Relaxed surfaces of MnVO4 (C2/c)

Miller indices refer to the conventional cell with roughly a = 5.6 Å, b = 8.1 Å, c = 6.4 Å, beta = 96.0°. A slab's termination, or an adsorbate's site, needn't be the most stable one. Unless it was free, the lattice is the bulk crystal's, which may come from another functional.

A (11-2) slab (12 Mn, 48 O and 12 V atoms), relaxed in r2SCAN+U:
72
Lattice="9.9153 0 0 -3.8639 10.8529 0 0 0 21.6445" pbc="T T F"
O -2.278 10.491 6.712
O 2.677 10.492 6.714
O 3.515 1.759 7.382
O 8.471 1.757 7.392
O 3.09 4.492 7.556
O 8.047 4.492 7.559
V 2.061 0.923 7.709
V 7.016 0.924 7.711
O 2.052 7.136 7.739
O 7.012 7.137 7.741
O 0.965 2.143 8.107
O 5.922 2.145 8.108
Mn -0.51 3.294 8.092
Mn 4.446 3.294 8.089
Mn -2.175 8.909 8.129
Mn 2.781 8.909 8.129
V 2.14 5.575 8.461
V 7.099 5.576 8.463
O 0.55 4.826 8.741
O 5.507 4.827 8.746
O -0.615 8.059 8.929
O 4.345 8.06 8.93
O -1.633 10.616 9.068
O 3.326 10.616 9.07
O -2.024 5.723 9.955
O 2.934 5.723 9.953
O 1.691 8.926 10.11
O 6.649 8.927 10.112
O -0.142 0.68 10.347
O 4.817 0.676 10.346
O -1.051 3.253 10.284
O 3.904 3.25 10.288
V 0.063 8.291 10.434
V 5.02 8.292 10.435
Mn -0.481 5.032 10.821
Mn 4.48 5.033 10.809
Mn -2.416 10.455 10.811
Mn 2.541 10.455 10.81
V 3.911 1.763 11.217
V 8.868 1.766 11.216
O -0.848 9.391 11.299
O 4.107 9.391 11.3
O 0.064 6.802 11.389
O 5.019 6.802 11.389
O 2.276 1.128 11.554
O 7.233 1.132 11.551
O 1.056 4.331 11.732
O 6.012 4.329 11.733
O -3.238 10.289 12.581
O 1.728 10.288 12.58
O -0.345 1.979 12.721
O 4.611 1.976 12.721
O -1.54 5.205 12.964
O 3.415 5.208 12.977
V 1.836 4.437 13.221
V 6.795 4.437 13.218
Mn 1.204 1.109 13.452
Mn 6.164 1.11 13.451
O -1.898 7.939 13.536
Mn -0.451 6.743 13.567
Mn 4.508 6.743 13.574
O 3.065 7.945 13.556
O 1.905 2.828 13.912
O 6.866 2.829 13.91
V -3.004 9.144 13.937
V 1.949 9.145 13.941
O 0.881 5.524 14.121
O 5.844 5.524 14.123
O 0.513 8.285 14.273
O 5.48 8.284 14.28
O -2.497 10.485 14.88
O 2.443 10.484 14.888

A (11-2) slab with H2O added as an adsorbate (2 H, 12 Mn, 49 O and 12 V atoms, net moment 2 μB), relaxed in r2SCAN+U with the first 24 atoms held:
75
Lattice="9.9153 0 0 -3.8639 10.8529 0 0 0 21.6445" pbc="T T F"
O -2.329 10.42 5.541
O 2.624 10.419 5.542
O 3.475 1.764 6.147
O 8.43 1.765 6.143
O 3.109 4.524 6.317
O 8.065 4.525 6.316
V 2.041 0.902 6.488
V 6.997 0.903 6.487
O 2.092 7.214 6.514
O 7.05 7.214 6.514
O 0.932 2.106 6.884
O 5.89 2.107 6.889
Mn -0.517 3.302 6.858
Mn 4.442 3.302 6.86
Mn -2.145 8.933 6.965
Mn 2.813 8.934 6.966
V 2.156 5.614 7.215
V 7.113 5.614 7.215
O 0.575 4.844 7.469
O 5.532 4.844 7.471
O -0.626 8.067 7.717
O 4.332 8.067 7.717
O -1.588 10.609 7.842
O 3.371 10.611 7.841
O -2.023 5.749 8.702
O 2.937 5.74 8.699
O 6.678 8.921 8.807
O 1.745 8.882 8.879
O -1.106 3.28 9.047
O 3.907 3.273 9.025
O 4.74 0.69 9.092
O -0.24 0.78 9.122
V 0.113 8.245 9.231
V 5.069 8.287 9.209
Mn -0.494 5.046 9.62
Mn 4.489 5.029 9.583
Mn -2.405 10.436 9.593
Mn 2.532 10.437 9.58
V 3.892 1.783 9.983
V 8.799 1.815 9.99
O 5.093 6.781 10.13
O -0.678 9.371 10.087
O 4.184 9.363 10.091
O 7.202 1.177 10.228
O 2.278 1.155 10.337
O 0.052 6.786 10.272
O 1.026 4.281 10.424
O 6.032 4.286 10.463
O -3.268 10.153 11.219
O 1.739 10.297 11.337
O 4.629 1.988 11.497
O -1.517 5.147 11.643
O 3.467 5.268 11.586
O -0.472 1.933 11.687
V 6.809 4.417 11.949
V 1.874 4.533 11.889
O -1.934 7.834 11.982
Mn 6.088 1.082 12.281
H 8.755 2.332 12.27
Mn 4.529 6.749 12.284
O 3.038 7.929 12.333
Mn 1.429 1.125 12.373
Mn -0.544 6.713 12.371
O 6.989 2.785 12.633
V -2.987 9.05 12.554
O 2.014 3.049 12.668
V 1.915 9.12 12.684
O 5.847 5.471 12.842
O 0.927 5.629 12.789
O 0.441 8.312 12.906
O 5.493 8.201 12.996
O -2.423 10.219 13.613
O 2.384 10.478 13.656
O -1.191 6.464 14.02
H -0.48 6.054 14.532

A (11-2) slab with H2O added as an adsorbate (2 H, 12 Mn, 49 O and 12 V atoms), relaxed in r2SCAN+U with the first 24 atoms held:
75
Lattice="9.9153 0 0 -3.8639 10.8529 0 0 0 21.6445" pbc="T T F"
O -2.329 10.42 5.541
O 2.624 10.419 5.542
O 3.475 1.764 6.147
O 8.43 1.765 6.143
O 3.109 4.524 6.317
O 8.065 4.525 6.316
V 2.041 0.902 6.488
V 6.997 0.903 6.487
O 2.092 7.214 6.514
O 7.05 7.214 6.514
O 0.932 2.106 6.884
O 5.89 2.107 6.889
Mn -0.517 3.302 6.858
Mn 4.442 3.302 6.86
Mn -2.145 8.933 6.965
Mn 2.813 8.934 6.966
V 2.156 5.614 7.215
V 7.113 5.614 7.215
O 0.575 4.844 7.469
O 5.532 4.844 7.471
O -0.626 8.067 7.717
O 4.332 8.067 7.717
O -1.588 10.609 7.842
O 3.371 10.611 7.841
O -2.021 5.729 8.703
O 2.932 5.729 8.708
O 1.732 8.907 8.9
O 6.671 8.905 8.884
O -1.039 3.273 9.02
O 3.907 3.259 8.979
O 4.786 0.649 9.08
O -0.203 0.694 9.093
V 0.106 8.26 9.221
V 5.038 8.285 9.224
Mn -0.478 5.009 9.599
Mn 4.485 5.024 9.572
Mn -2.414 10.444 9.596
Mn 2.537 10.468 9.63
V 3.905 1.766 9.923
V 8.841 1.772 9.973
O -0.759 9.334 10.109
O 4.159 9.378 10.094
O 0.098 6.758 10.165
O 5.02 6.789 10.169
O 2.285 1.123 10.313
O 7.222 1.161 10.254
O 1.078 4.288 10.506
O 5.996 4.326 10.482
O -3.261 10.268 11.349
O 4.628 2.065 11.393
O 1.693 10.32 11.401
O -0.343 1.972 11.491
O -1.529 5.186 11.704
O 3.407 5.19 11.759
V 1.848 4.405 11.994
V 6.78 4.444 11.98
Mn 1.157 1.094 12.22
Mn -0.458 6.703 12.316
Mn 4.514 6.755 12.339
O -1.908 7.917 12.298
O 3.064 7.934 12.278
Mn 5.857 1.128 12.512
O 1.96 2.776 12.719
O 6.807 2.901 12.715
V -2.99 9.135 12.701
V 1.929 9.108 12.696
O 0.879 5.476 12.887
O 5.844 5.557 12.882
O 0.507 8.224 13.031
O 5.485 8.3 13.066
H 3.488 2.04 13.587
O -2.425 10.484 13.626
O 2.377 10.364 13.756
O 4.222 1.495 13.937
H 3.831 0.783 14.455

A (11-2) slab with H2O added as an adsorbate (2 H, 12 Mn, 49 O and 12 V atoms), relaxed in r2SCAN+U with the first 24 atoms held:
75
Lattice="9.9153 0 0 -3.8639 10.8529 0 0 0 21.6445" pbc="T T F"
O -2.329 10.42 5.541
O 2.624 10.419 5.542
O 3.475 1.764 6.147
O 8.43 1.765 6.143
O 3.109 4.524 6.317
O 8.065 4.525 6.316
V 2.041 0.902 6.488
V 6.997 0.903 6.487
O 2.092 7.214 6.514
O 7.05 7.214 6.514
O 0.932 2.106 6.884
O 5.89 2.107 6.889
Mn -0.517 3.302 6.858
Mn 4.442 3.302 6.86
Mn -2.145 8.933 6.965
Mn 2.813 8.934 6.966
V 2.156 5.614 7.215
V 7.113 5.614 7.215
O 0.575 4.844 7.469
O 5.532 4.844 7.471
O -0.626 8.067 7.717
O 4.332 8.067 7.717
O -1.588 10.609 7.842
O 3.371 10.611 7.841
O -2.031 5.734 8.707
O 2.928 5.737 8.71
O 1.734 8.901 8.879
O 6.687 8.905 8.882
O -1.046 3.279 9.037
O 3.898 3.272 9.022
O -0.213 0.701 9.089
O 4.747 0.693 9.092
V 0.101 8.264 9.224
V 5.06 8.263 9.222
Mn -0.495 5.034 9.629
Mn 4.467 5.024 9.582
Mn 2.543 10.443 9.598
Mn -2.416 10.45 9.596
V 3.889 1.777 9.974
V 8.848 1.782 9.978
O 4.205 9.345 10.109
O -0.75 9.363 10.095
O 0.079 6.777 10.175
O 5.044 6.766 10.173
O 2.26 1.142 10.314
O 7.221 1.137 10.319
O 1.074 4.334 10.514
O 5.99 4.291 10.478
O -3.265 10.303 11.349
O 1.721 10.271 11.362
O -0.336 1.987 11.483
O 4.619 1.968 11.48
O -1.547 5.139 11.663
O 3.433 5.205 11.768
V 6.8 4.399 11.945
V 1.845 4.44 12.003
Mn 1.183 1.122 12.225
Mn 6.141 1.094 12.226
O -1.858 7.985 12.211
Mn 4.543 6.74 12.348
O 3.097 7.938 12.35
Mn -0.477 6.731 12.464
O 1.906 2.834 12.693
O 6.87 2.817 12.677
V 1.975 9.14 12.729
V -2.972 9.154 12.682
O 0.881 5.507 12.925
O 5.91 5.529 12.9
O 0.552 8.297 13.107
O 5.54 8.252 13.072
O -2.445 10.48 13.629
O 2.485 10.497 13.653
H 7.404 6.098 14.109
O -1.589 6.287 14.357
H -1.268 5.509 14.824

A (11-2) slab with NH3 added as an adsorbate (3 H, 12 Mn, 1 N, 48 O and 12 V atoms, net moment 2 μB), relaxed in r2SCAN+U with the first 24 atoms held:
76
Lattice="9.9153 0 0 -3.8639 10.8529 0 0 0 21.6445" pbc="T T F"
O -2.329 10.42 5.541
O 2.624 10.419 5.542
O 3.475 1.764 6.147
O 8.43 1.765 6.143
O 3.109 4.524 6.317
O 8.065 4.525 6.316
V 2.041 0.902 6.488
V 6.997 0.903 6.487
O 2.092 7.214 6.514
O 7.05 7.214 6.514
O 0.932 2.106 6.884
O 5.89 2.107 6.889
Mn -0.517 3.302 6.858
Mn 4.442 3.302 6.86
Mn -2.145 8.933 6.965
Mn 2.813 8.934 6.966
V 2.156 5.614 7.215
V 7.113 5.614 7.215
O 0.575 4.844 7.469
O 5.532 4.844 7.471
O -0.626 8.067 7.717
O 4.332 8.067 7.717
O -1.588 10.609 7.842
O 3.371 10.611 7.841
O -2.026 5.746 8.702
O 2.94 5.739 8.698
O 6.674 8.929 8.794
O 1.741 8.892 8.872
O 3.907 3.27 9.039
O 4.745 0.691 9.11
O -0.231 0.783 9.139
O -1.107 3.276 9.057
V 0.111 8.243 9.227
V 5.066 8.293 9.208
Mn -0.495 5.048 9.628
Mn 4.492 5.033 9.588
Mn -2.397 10.426 9.596
Mn 2.527 10.435 9.585
V 3.894 1.783 9.999
V 8.803 1.816 10.003
O 5.098 6.791 10.134
O -0.699 9.35 10.103
O 4.17 9.362 10.089
O 7.207 1.165 10.248
O 0.075 6.777 10.226
O 2.283 1.135 10.368
O 1.022 4.278 10.449
O 6.036 4.298 10.47
O -3.293 10.106 11.202
O 1.723 10.29 11.352
O 4.641 1.998 11.506
O 3.472 5.281 11.585
O -0.455 1.941 11.696
O -1.52 5.15 11.667
V 1.882 4.543 11.902
V 6.817 4.425 11.956
O -1.912 7.856 12.131
Mn 6.11 1.092 12.271
H 8.777 2.345 12.283
Mn 4.532 6.756 12.292
O 3.042 7.941 12.344
Mn 1.442 1.151 12.385
Mn -0.512 6.724 12.465
O 7.003 2.784 12.633
V -3.014 9.078 12.574
O 2.038 3.064 12.687
V 1.927 9.133 12.706
O 0.955 5.636 12.825
O 5.854 5.486 12.852
O 5.487 8.207 13.037
O 0.463 8.312 13.014
O -2.472 10.273 13.627
O 2.428 10.48 13.661
N -1.146 6.376 14.232
H -1.632 7.208 14.57
H -0.319 6.279 14.823

A (11-2) slab with NH3 added as an adsorbate (3 H, 12 Mn, 1 N, 48 O and 12 V atoms), relaxed in r2SCAN+U with the first 24 atoms held:
76
Lattice="9.9153 0 0 -3.8639 10.8529 0 0 0 21.6445" pbc="T T F"
O -2.329 10.42 5.541
O 2.624 10.419 5.542
O 3.475 1.764 6.147
O 8.43 1.765 6.143
O 3.109 4.524 6.317
O 8.065 4.525 6.316
V 2.041 0.902 6.488
V 6.997 0.903 6.487
O 2.092 7.214 6.514
O 7.05 7.214 6.514
O 0.932 2.106 6.884
O 5.89 2.107 6.889
Mn -0.517 3.302 6.858
Mn 4.442 3.302 6.86
Mn -2.145 8.933 6.965
Mn 2.813 8.934 6.966
V 2.156 5.614 7.215
V 7.113 5.614 7.215
O 0.575 4.844 7.469
O 5.532 4.844 7.471
O -0.626 8.067 7.717
O 4.332 8.067 7.717
O -1.588 10.609 7.842
O 3.371 10.611 7.841
O -2.025 5.732 8.708
O 2.935 5.731 8.704
O 1.722 8.902 8.883
O 6.688 8.914 8.906
O -1.063 3.261 8.998
O 3.924 3.276 9.014
O -0.214 0.67 9.094
O 4.755 0.691 9.092
V 0.089 8.274 9.225
V 5.063 8.271 9.22
Mn -0.473 5.023 9.568
Mn 4.483 5.014 9.589
Mn 2.536 10.446 9.595
Mn -2.408 10.478 9.625
V 8.842 1.774 9.95
V 3.884 1.775 9.968
O 4.196 9.347 10.11
O -0.769 9.361 10.108
O 2.266 1.176 10.225
O 0.065 6.778 10.179
O 5.056 6.765 10.16
O 7.219 1.134 10.309
O 1.016 4.302 10.479
O 6.035 4.297 10.504
O -3.236 10.296 11.416
O 1.686 10.274 11.353
O -0.37 2.009 11.462
O 4.606 1.974 11.495
O 3.426 5.193 11.676
O -1.56 5.197 11.791
V 1.82 4.441 11.968
V 6.789 4.414 12
Mn 6.1 1.104 12.23
Mn -0.434 6.746 12.345
Mn 4.479 6.692 12.29
O -1.881 7.95 12.348
O 3.043 7.92 12.277
Mn 0.767 1.055 12.606
O 6.891 2.797 12.728
O 1.866 2.926 12.705
V -3.043 9.099 12.711
V 1.966 9.139 12.696
O 0.879 5.544 12.902
O 5.809 5.478 12.895
O 5.455 8.218 13.002
O 0.537 8.291 13.08
O 2.532 10.484 13.627
H 8.655 2.29 13.761
O -2.674 10.403 13.795
N -0.432 1.847 14.168
H 0.107 2.556 14.657
H 9.189 1.14 14.834

A (11-2) slab with NH3 added as an adsorbate (3 H, 12 Mn, 1 N, 48 O and 12 V atoms), relaxed in r2SCAN+U with the first 24 atoms held:
76
Lattice="9.9153 0 0 -3.8639 10.8529 0 0 0 21.6445" pbc="T T F"
O -2.329 10.42 5.541
O 2.624 10.419 5.542
O 3.475 1.764 6.147
O 8.43 1.765 6.143
O 3.109 4.524 6.317
O 8.065 4.525 6.316
V 2.041 0.902 6.488
V 6.997 0.903 6.487
O 2.092 7.214 6.514
O 7.05 7.214 6.514
O 0.932 2.106 6.884
O 5.89 2.107 6.889
Mn -0.517 3.302 6.858
Mn 4.442 3.302 6.86
Mn -2.145 8.933 6.965
Mn 2.813 8.934 6.966
V 2.156 5.614 7.215
V 7.113 5.614 7.215
O 0.575 4.844 7.469
O 5.532 4.844 7.471
O -0.626 8.067 7.717
O 4.332 8.067 7.717
O -1.588 10.609 7.842
O 3.371 10.611 7.841
O -2.028 5.734 8.709
O 2.936 5.731 8.702
O 1.72 8.901 8.885
O 6.689 8.918 8.911
O -1.065 3.262 9
O 3.93 3.279 9.013
O -0.211 0.671 9.106
O 4.758 0.692 9.089
V 0.086 8.275 9.227
V 5.064 8.274 9.22
Mn -0.473 5.025 9.563
Mn 4.488 5.015 9.586
Mn 2.535 10.445 9.595
Mn -2.406 10.483 9.629
V 3.889 1.778 9.966
V 8.84 1.777 9.955
O 4.197 9.349 10.111
O -0.774 9.363 10.11
O 2.27 1.185 10.212
O 0.059 6.781 10.182
O 5.062 6.767 10.156
O 7.218 1.134 10.308
O 1.01 4.302 10.47
O 6.037 4.299 10.509
O -3.216 10.308 11.437
O 1.682 10.275 11.351
O -0.384 2.007 11.474
O 4.608 1.974 11.495
O 3.426 5.199 11.659
O -1.567 5.204 11.806
V 1.821 4.448 11.955
V 6.785 4.415 12.008
Mn 6.1 1.104 12.232
Mn 4.474 6.692 12.28
O 3.034 7.915 12.261
Mn -0.438 6.747 12.357
O -1.881 7.96 12.397
Mn 0.738 1.051 12.635
O 6.889 2.796 12.735
O 1.882 2.937 12.687
V -3.058 9.105 12.731
V 1.966 9.137 12.692
O 0.874 5.538 12.902
O 5.799 5.478 12.898
O 5.439 8.22 12.987
O 0.541 8.289 13.087
O 2.535 10.479 13.623
H 8.654 2.297 13.789
O -2.736 10.409 13.834
N -0.37 1.969 14.175
H 0.159 2.783 14.474
H 9.37 1.368 14.972

A (11-2) slab with NH3 added as an adsorbate (3 H, 12 Mn, 1 N, 48 O and 12 V atoms), relaxed in r2SCAN+U with the first 24 atoms held:
76
Lattice="9.9153 0 0 -3.8639 10.8529 0 0 0 21.6445" pbc="T T F"
O -2.329 10.42 5.541
O 2.624 10.419 5.542
O 3.475 1.764 6.147
O 8.43 1.765 6.143
O 3.109 4.524 6.317
O 8.065 4.525 6.316
V 2.041 0.902 6.488
V 6.997 0.903 6.487
O 2.092 7.214 6.514
O 7.05 7.214 6.514
O 0.932 2.106 6.884
O 5.89 2.107 6.889
Mn -0.517 3.302 6.858
Mn 4.442 3.302 6.86
Mn -2.145 8.933 6.965
Mn 2.813 8.934 6.966
V 2.156 5.614 7.215
V 7.113 5.614 7.215
O 0.575 4.844 7.469
O 5.532 4.844 7.471
O -0.626 8.067 7.717
O 4.332 8.067 7.717
O -1.588 10.609 7.842
O 3.371 10.611 7.841
O -2.032 5.746 8.711
O 2.921 5.753 8.71
O 1.724 8.88 8.896
O 6.695 8.908 8.875
O -1.054 3.288 9.004
O 3.873 3.273 8.992
O -0.236 0.712 9.061
O 4.726 0.696 9.063
V 0.095 8.262 9.235
V 5.07 8.258 9.219
Mn 4.458 5.017 9.568
Mn 2.541 10.444 9.598
Mn -2.434 10.473 9.573
Mn -0.536 5.021 9.665
V 3.879 1.78 9.948
V 8.834 1.794 9.955
O 4.224 9.337 10.113
O -0.728 9.394 10.064
O 5.07 6.758 10.157
O 2.241 1.162 10.291
O 7.212 1.154 10.285
O 0.017 6.801 10.311
O 5.948 4.235 10.43
O 1.086 4.337 10.456
O -3.271 10.331 11.32
O 1.731 10.269 11.352
O -0.346 2.002 11.46
O 4.608 1.96 11.453
O -1.586 4.959 11.573
O 3.46 5.183 11.71
V 6.765 4.34 11.901
V 1.871 4.449 11.937
Mn 6.135 1.1 12.208
Mn 1.178 1.159 12.192
O -1.752 8.082 12.177
Mn 4.588 6.733 12.322
Mn -0.403 6.803 12.343
O 3.144 7.907 12.358
V -2.94 9.192 12.644
O 6.837 2.783 12.691
O 1.897 2.855 12.669
O 0.933 5.57 12.817
V 2.104 9.199 12.75
O 5.941 5.532 12.854
O 5.619 8.243 13.055
O 0.697 8.494 13.269
O -2.446 10.506 13.615
O 2.682 10.602 13.591
H 7.642 6.265 14.061
N -1.267 6.38 14.19
H -0.87 5.521 14.554
H -1.081 7.135 14.841

A (11-2) slab (12 Mn, 48 O and 12 V atoms), relaxed in r2SCAN+U with the first 24 atoms held:
72
Lattice="9.9153 0 0 -3.8639 10.8529 0 0 0 21.6445" pbc="T T F"
O -2.329 10.42 5.541
O 2.624 10.419 5.542
O 3.475 1.764 6.147
O 8.43 1.765 6.143
O 3.109 4.524 6.317
O 8.065 4.525 6.316
V 2.041 0.902 6.488
V 6.997 0.903 6.487
O 2.092 7.214 6.514
O 7.05 7.214 6.514
O 0.932 2.106 6.884
O 5.89 2.107 6.889
Mn -0.517 3.302 6.858
Mn 4.442 3.302 6.86
Mn -2.145 8.933 6.965
Mn 2.813 8.934 6.966
V 2.156 5.614 7.215
V 7.113 5.614 7.215
O 0.575 4.844 7.469
O 5.532 4.844 7.471
O -0.626 8.067 7.717
O 4.332 8.067 7.717
O -1.588 10.609 7.842
O 3.371 10.611 7.841
O -2.027 5.733 8.706
O 2.93 5.733 8.707
O 1.73 8.904 8.879
O 6.688 8.903 8.883
O -1.053 3.273 9.025
O 3.906 3.274 9.025
O -0.215 0.694 9.093
O 4.74 0.694 9.089
V 0.101 8.267 9.221
V 5.059 8.268 9.222
Mn -0.485 5.022 9.599
Mn 4.47 5.024 9.601
Mn -2.417 10.449 9.6
Mn 2.541 10.451 9.596
V 3.886 1.779 9.974
V 8.843 1.779 9.976
O -0.754 9.352 10.106
O 4.205 9.353 10.106
O 0.083 6.772 10.171
O 5.038 6.774 10.173
O 2.257 1.141 10.315
O 7.214 1.144 10.315
O 1.056 4.31 10.492
O 6.013 4.314 10.491
O -3.244 10.291 11.358
O 1.712 10.29 11.351
O -0.348 1.978 11.482
O 4.614 1.979 11.478
O -1.544 5.201 11.726
O 3.414 5.2 11.726
V 1.832 4.431 11.983
V 6.79 4.432 11.982
Mn 1.176 1.114 12.231
Mn 6.133 1.113 12.23
Mn -0.454 6.744 12.335
Mn 4.505 6.744 12.337
O -1.902 7.939 12.311
O 3.056 7.94 12.307
O 1.896 2.832 12.686
O 6.852 2.832 12.683
V -3.011 9.143 12.712
V 1.948 9.143 12.706
O 0.879 5.521 12.88
O 5.838 5.522 12.881
O 0.516 8.282 13.048
O 5.471 8.282 13.052
O -2.505 10.476 13.66
O 2.456 10.48 13.651
